Relaxed structures from a DFT study of the reaction C5H7O2* + H* → Hacac at a full inhibitor layer of acetylacetone (enol) (bound by Hacac + NH2* → C5H7O2* + NH3; 3.4 per nm²) on amorphous Si3N4 with 4.3 NH2 and 4.3 NH per nm²

They can include metastable forms and reference structures, such as a clean host or a free molecule. Learned potentials proposed many of the starting structures, and made any amorphous part.

A slab (C15H40N42O6Si31), relaxed in r2SCAN+rVV10 with the first 39 atoms held:
134
Lattice="10.7284 0 0 0.5929 10.8538 0 0 0 27.5" pbc="T T F"
H 2.188 4.547 6
H 5.754 2.33 6.18
H 10.494 4.261 6.169
H 3.997 7.335 6.398
H 6.981 8.052 6.417
H 3.483 2.948 6.589
H 6.258 10.457 6.727
H 5.228 4.859 6.786
Si 1.007 4.577 6.898
H 1.956 8.568 7.009
H 10.335 1.802 7.178
N 3.734 6.919 7.282
Si 5.192 1.868 7.478
N 3.711 2.662 7.536
N 8.811 6.255 7.483
H 2.967 10.382 7.474
N 5.474 0.144 7.553
H 8.732 0.884 7.605
H 11.187 8.916 7.608
N 0.959 6.191 7.706
Si 7.428 7.49 7.714
N 8.138 0.096 7.828
Si 4.791 5.75 7.882
Si 2.231 7.385 7.867
N 10.335 8.554 8.019
N 1.193 3.546 8.275
Si 10.277 6.88 8.401
N 3.258 10.443 8.433
Si 10.619 2.415 8.501
N 6.178 6.616 8.522
Si 6.697 0.455 8.707
N 6.376 2.136 8.839
Si 2.889 3.427 8.774
Si 9.291 9.658 8.783
Si 8.696 4.95 8.914
N 7.897 8.588 8.904
N 9.094 3.269 8.985
N 3.942 4.813 9.137
N 2.371 7.853 9.543
N 0.552 1.131 9.548
Si 2.283 0.786 9.632
Si 3.508 9.263 9.631
Si 7.501 3.016 9.844
N 9.784 5.974 9.803
N 7.275 4.728 9.896
N 3.075 2.272 10.009
N 4.986 8.582 9.964
Si 6.618 8.937 10.026
Si 6.399 6.169 10.189
N 7.11 10.539 10.337
N 9.657 10.513 10.323
Si 3.937 5.118 10.831
N 3.478 10.557 10.812
Si 10.552 0.262 10.887
N 7.132 7.536 10.97
Si 1.967 7.095 11.11
N 2.312 5.361 11.319
N 5.031 6.314 11.261
N 7.794 2.43 11.456
Si 10.051 5.744 11.455
Si 8.42 10.424 11.509
Si 3.686 2.434 11.625
N 4.644 3.804 11.607
N 0.994 9.686 11.618
Si 4.704 7.999 11.67
N 10.517 4.114 11.806
N 11.098 7.076 11.757
N 4.788 1.269 12.216
N 10.528 1.357 12.246
Si 8.11 7.532 12.245
N 3.034 7.993 12.16
Si 9.446 2.75 12.308
Si 1.441 4.233 12.341
Si 4.516 10.62 12.294
N 8.976 8.927 12.41
H 5.087 4.065 12.478
Si 10.686 8.603 12.465
Si 6.461 1.761 12.574
N 2.244 2.719 12.603
N 8.725 6.034 12.592
N 5.406 9.22 12.583
N 7.438 0.426 12.941
Si 2.188 9.384 12.854
Si 1.318 1.364 13.2
N 3.003 10.835 13.304
H 9.059 5.821 13.54
O 6.23 2.944 13.719
H 7.719 10.658 13.681
H 3.629 6.1 13.841
N 9.083 3.101 13.929
O 1.178 4.922 13.852
N 0.903 8.828 13.891
H 6.134 5.337 14.318
H 9.668 3.785 14.391
H 8.904 2.321 14.544
H 3.724 4.444 14.463
C 3.364 5.454 14.684
H 0.998 8.167 14.651
H 9.62 0.116 14.819
O 0.781 1.613 14.751
C 1.888 5.442 14.841
O 5.701 0.462 15.042
C 6.366 3.323 14.984
C 6.596 4.787 15.139
H 7.669 4.984 15.104
H 3.415 1.812 15.215
O 9.722 5.795 15.279
H 3.856 5.827 15.579
C 9.328 0.004 15.86
C 1.46 1.286 15.876
H 9.134 10.109 15.947
C 1.265 5.929 15.952
C 5.961 1.094 16.065
C 2.747 2.008 16.059
C 6.285 2.503 16.068
H 2.555 3.085 16.091
H 6.215 5.152 16.092
H 8.948 0.972 16.205
C 10.562 5.992 16.168
C 11.083 10.451 16.727
C 0.986 0.391 16.767
H 1.898 6.283 16.755
H 3.243 1.708 16.979
H 6.42 2.982 17.03
H 6.031 10.289 17.302
C 5.929 0.401 17.406
O 10.985 9.476 17.468
H 1.621 0.169 17.616
H 9.037 6.239 17.637
C 10.116 6.349 17.555
H 6.953 0.243 17.757
H 10.389 7.39 17.757
H 5.423 1.005 18.161
H 10.62 5.726 18.298

A slab (C15H40N42O6Si31), relaxed in r2SCAN+rVV10 with the first 39 atoms held:
134
Lattice="10.7284 0 0 0.5929 10.8538 0 0 0 27.5" pbc="T T F"
H 2.188 4.547 6
H 5.754 2.33 6.18
H 10.494 4.261 6.169
H 3.997 7.335 6.398
H 6.981 8.052 6.417
H 3.483 2.948 6.589
H 6.258 10.457 6.727
H 5.228 4.859 6.786
Si 1.007 4.577 6.898
H 1.956 8.568 7.009
H 10.335 1.802 7.178
N 3.734 6.919 7.282
Si 5.192 1.868 7.478
N 3.711 2.662 7.536
N 8.811 6.255 7.483
H 2.967 10.382 7.474
N 5.474 0.144 7.553
H 8.732 0.884 7.605
H 11.187 8.916 7.608
N 0.959 6.191 7.706
Si 7.428 7.49 7.714
N 8.138 0.096 7.828
Si 4.791 5.75 7.882
Si 2.231 7.385 7.867
N 10.335 8.554 8.019
N 1.193 3.546 8.275
Si 10.277 6.88 8.401
N 3.258 10.443 8.433
Si 10.619 2.415 8.501
N 6.178 6.616 8.522
Si 6.697 0.455 8.707
N 6.376 2.136 8.839
Si 2.889 3.427 8.774
Si 9.291 9.658 8.783
Si 8.696 4.95 8.914
N 7.897 8.588 8.904
N 9.094 3.269 8.985
N 3.942 4.813 9.137
N 2.371 7.853 9.543
Si 2.268 0.8 9.619
N 0.546 1.132 9.556
Si 3.472 9.266 9.638
Si 7.501 3.021 9.842
N 9.796 5.963 9.796
N 7.262 4.729 9.874
N 3.074 2.274 10.006
N 4.972 8.644 10.029
Si 6.622 8.939 10.006
Si 6.409 6.173 10.197
N 7.108 10.533 10.339
N 9.658 10.514 10.314
Si 3.928 5.092 10.828
N 3.434 10.566 10.811
Si 10.543 0.257 10.9
N 7.027 7.591 11.028
Si 1.955 7.067 11.11
N 5.015 6.29 11.242
N 2.316 5.343 11.321
N 7.78 2.44 11.454
Si 9.997 5.719 11.495
Si 8.432 10.374 11.503
Si 3.676 2.448 11.624
N 4.659 3.796 11.613
Si 4.698 7.944 11.633
N 0.98 9.672 11.622
N 10.533 4.076 11.759
N 11.102 7.048 11.75
N 3.041 7.991 12.146
N 4.773 1.258 12.176
Si 8.191 7.416 12.157
N 10.51 1.343 12.267
Si 9.445 2.762 12.319
Si 1.419 4.223 12.346
Si 4.412 10.701 12.263
N 8.969 8.877 12.367
Si 6.472 1.741 12.549
H 5.081 4.065 12.493
N 8.7 5.949 12.547
Si 10.674 8.561 12.456
N 2.24 2.704 12.601
N 5.307 9.252 12.622
N 7.431 0.392 12.912
Si 2.159 9.363 12.858
Si 1.293 1.373 13.212
N 2.973 10.826 13.311
H 5.525 9.185 13.613
H 3.605 6.073 13.693
H 7.793 10.662 13.705
O 6.147 2.803 13.779
N 9.079 3.047 13.944
O 1.188 4.883 13.869
N 0.894 8.791 13.89
H 9.352 3.946 14.335
H 3.805 4.463 14.399
H 7.222 4.96 14.404
H 9.312 2.307 14.588
C 3.41 5.468 14.582
H 0.983 8.12 14.643
H 9.67 0.042 14.83
O 0.791 1.606 14.771
C 1.944 5.388 14.837
O 5.579 0.205 14.968
C 6.521 3.051 15.035
H 3.44 1.832 15.196
C 6.822 4.484 15.299
H 3.927 5.908 15.431
H 5.9 4.991 15.595
O 9.842 5.24 15.759
C 1.499 1.276 15.881
C 9.986 10.786 15.876
C 5.981 0.774 15.992
C 2.778 2.017 16.048
C 6.473 2.129 16.04
C 1.411 5.792 16.02
H 9.218 10.02 15.974
H 2.571 3.091 16.084
H 7.55 4.598 16.099
H 8.997 0.894 16.217
C 10.75 5.688 16.452
H 2.109 6.203 16.74
C 11.163 10.398 16.731
C 1.053 0.362 16.766
H 3.291 1.722 16.961
H 6.78 2.495 17.013
H 6.075 9.924 17.19
C 5.951 0.043 17.313
O 11.092 9.416 17.464
H 1.702 0.142 17.605
H 7.561 10.765 17.691
C 10.474 6.181 17.849
H 10.575 7.271 17.871
H 5.41 0.624 18.064
H 9.465 5.901 18.145
H 0.472 5.779 18.559
